Relaxed structures: P21/c MoO2(010) on P4/mmm MnGa(101)

2 cells of MoO2(010) on 2 of MnGa(101), with [001] along [010]; the film is strained by −1.8% and −4.4% in the plane and +3.5% along its normal. The learned potential PET-MAD placed the film on the substrate, for up to three pairs of terminations. DFT then relaxed up to 6 Å on each side of the interface, with the rest of the substrate held and the rest of the film rigid, and the same atoms of each slab alone.

The interface (24 Ga, 24 Mn, 20 Mo and 40 O atoms), relaxed in r2SCAN+rVV10:
108
Lattice="5.5319 0 0 0 9.1458 0 0 0 38.4" pbc="T T F"
Mn 0 0.781 6.853
Mn 2.766 0.781 6.853
Ga 1.383 3.067 6.853
Ga 4.149 3.067 6.853
Mn 0 5.354 6.853
Mn 2.766 5.354 6.853
Ga 1.383 7.64 6.853
Ga 4.149 7.64 6.853
Ga 1.383 0.167 9.056
Ga 4.149 0.167 9.056
Mn 0 2.454 9.056
Mn 2.766 2.454 9.056
Ga 1.383 4.74 9.056
Ga 4.149 4.74 9.056
Mn 0 7.027 9.056
Mn 2.766 7.027 9.056
Ga 1.383 1.84 11.258
Ga 4.149 1.84 11.258
Mn 0 4.127 11.258
Mn 2.766 4.127 11.258
Ga 1.383 6.413 11.258
Ga 4.149 6.413 11.258
Mn 0 8.7 11.258
Mn 2.766 8.7 11.258
Mn 2.78 1.242 13.45
Mn 0.014 5.814 13.45
Mn 0.012 1.222 13.465
Ga 1.381 3.516 13.452
Ga 4.178 3.516 13.453
Mn 2.778 5.795 13.465
Ga 1.413 8.089 13.453
Ga 4.147 8.089 13.452
Mn 2.798 2.951 15.594
Mn 0.032 7.524 15.594
Ga 1.424 0.595 15.657
Ga 4.141 0.63 15.668
Mn 0.033 2.881 15.692
Ga 1.375 5.203 15.668
Ga 4.19 5.168 15.657
Mn 2.799 7.453 15.692
Ga 1.489 2.266 17.734
Ga 4.255 6.839 17.734
Mn 5.485 0.061 17.841
Mn 2.719 4.634 17.841
Ga 4.109 2.463 17.884
Ga 1.344 7.035 17.883
Mn 5.515 4.552 17.954
Mn 2.749 9.124 17.954
O 4.295 0.883 19.244
O 1.529 5.456 19.244
O 5.364 3.293 19.502
O 2.598 7.867 19.502
Mo 0.558 1.478 20.172
Mo 1.719 3.579 20.209
Mo 3.324 6.051 20.172
Mo 4.485 8.152 20.208
O 2.247 1.927 21.131
O 3.436 4.238 21.114
O 5.013 6.5 21.131
O 0.67 8.811 21.113
O 5.006 1.914 21.72
O 2.24 6.487 21.72
O 0.712 4.263 21.782
O 3.478 8.836 21.782
Mo 4.493 3.586 22.64
Mo 1.727 8.159 22.64
Mo 3.367 1.461 22.723
Mo 0.601 6.034 22.723
O 1.655 0.803 23.626
O 4.421 5.376 23.626
O 2.885 3.102 23.721
O 0.119 7.675 23.721
O 0.11 3.109 24.165
O 2.876 7.682 24.165
O 4.416 0.807 24.254
O 1.651 5.38 24.254
Mo 0.597 1.466 25.146
Mo 3.363 6.039 25.146
Mo 1.728 3.598 25.212
Mo 4.494 8.171 25.212
O 3.417 4.276 26.175
O 0.651 8.849 26.175
O 2.17 1.977 26.255
O 4.936 6.55 26.255
O 4.952 1.971 26.661
O 2.187 6.544 26.661
O 0.656 4.264 26.762
O 3.422 8.837 26.762
Mo 4.492 3.602 27.635
Mo 1.726 8.175 27.635
Mo 3.335 1.482 27.697
Mo 0.569 6.055 27.697
O 1.64 0.807 28.719
O 4.406 5.38 28.719
O 2.89 3.105 28.777
O 0.124 7.678 28.777
O 4.327 0.855 29.348
O 0.054 3.146 29.312
O 1.561 5.428 29.348
O 2.82 7.719 29.312
Mo 0.554 1.423 30.105
Mo 3.32 5.996 30.105
Mo 1.786 3.621 30.168
Mo 4.552 8.194 30.168
O 0.184 0.009 31.339
O 2.95 4.582 31.339
O 1.324 2.401 31.547
O 4.09 6.974 31.547

The strained slab of P21/c MoO2(010) alone (20 Mo and 40 O atoms), relaxed in r2SCAN+rVV10:
60
Lattice="5.5319 0 0 0 9.1458 0 0 0 25.92" pbc="T T F"
O 5.021 0.408 6.74
O 0.933 2.704 6.728
O 2.253 4.981 6.741
O 3.699 7.277 6.728
Mo 0.566 1.337 8.027
Mo 3.332 5.91 8.027
Mo 1.869 3.66 8.09
Mo 4.635 8.233 8.09
O 3.706 4.085 8.67
O 0.94 8.658 8.67
O 2.351 1.877 8.752
O 5.117 6.45 8.752
O 5.063 1.883 9.446
O 2.298 6.456 9.446
O 0.762 4.241 9.49
O 3.529 8.814 9.489
Mo 3.389 1.465 10.501
Mo 4.551 3.55 10.456
Mo 0.623 6.038 10.501
Mo 1.785 8.123 10.456
O 1.676 0.795 11.358
O 4.442 5.368 11.358
O 2.898 3.106 11.46
O 0.132 7.679 11.46
O 0.14 3.096 11.931
O 2.906 7.669 11.932
O 4.444 0.798 12.003
O 1.679 5.371 12.003
Mo 0.623 1.458 12.927
Mo 3.389 6.031 12.927
Mo 1.755 3.589 12.993
Mo 4.521 8.162 12.993
O 2.196 1.968 14.036
O 3.444 4.267 13.955
O 4.962 6.541 14.036
O 0.678 8.84 13.955
O 4.979 1.963 14.441
O 2.213 6.536 14.441
O 0.682 4.255 14.542
O 3.448 8.828 14.542
Mo 4.518 3.593 15.415
Mo 1.752 8.166 15.415
Mo 3.362 1.474 15.478
Mo 0.596 6.046 15.478
O 1.666 0.798 16.5
O 4.432 5.371 16.5
O 2.917 3.097 16.558
O 0.151 7.67 16.558
O 4.354 0.847 17.128
O 0.081 3.137 17.093
O 1.588 5.42 17.128
O 2.847 7.71 17.093
Mo 0.58 1.415 17.885
Mo 1.812 3.613 17.948
Mo 3.346 5.987 17.885
Mo 4.578 8.186 17.948
O 0.211 0 19.119
O 2.977 4.573 19.119
O 1.35 2.393 19.327
O 4.116 6.966 19.327
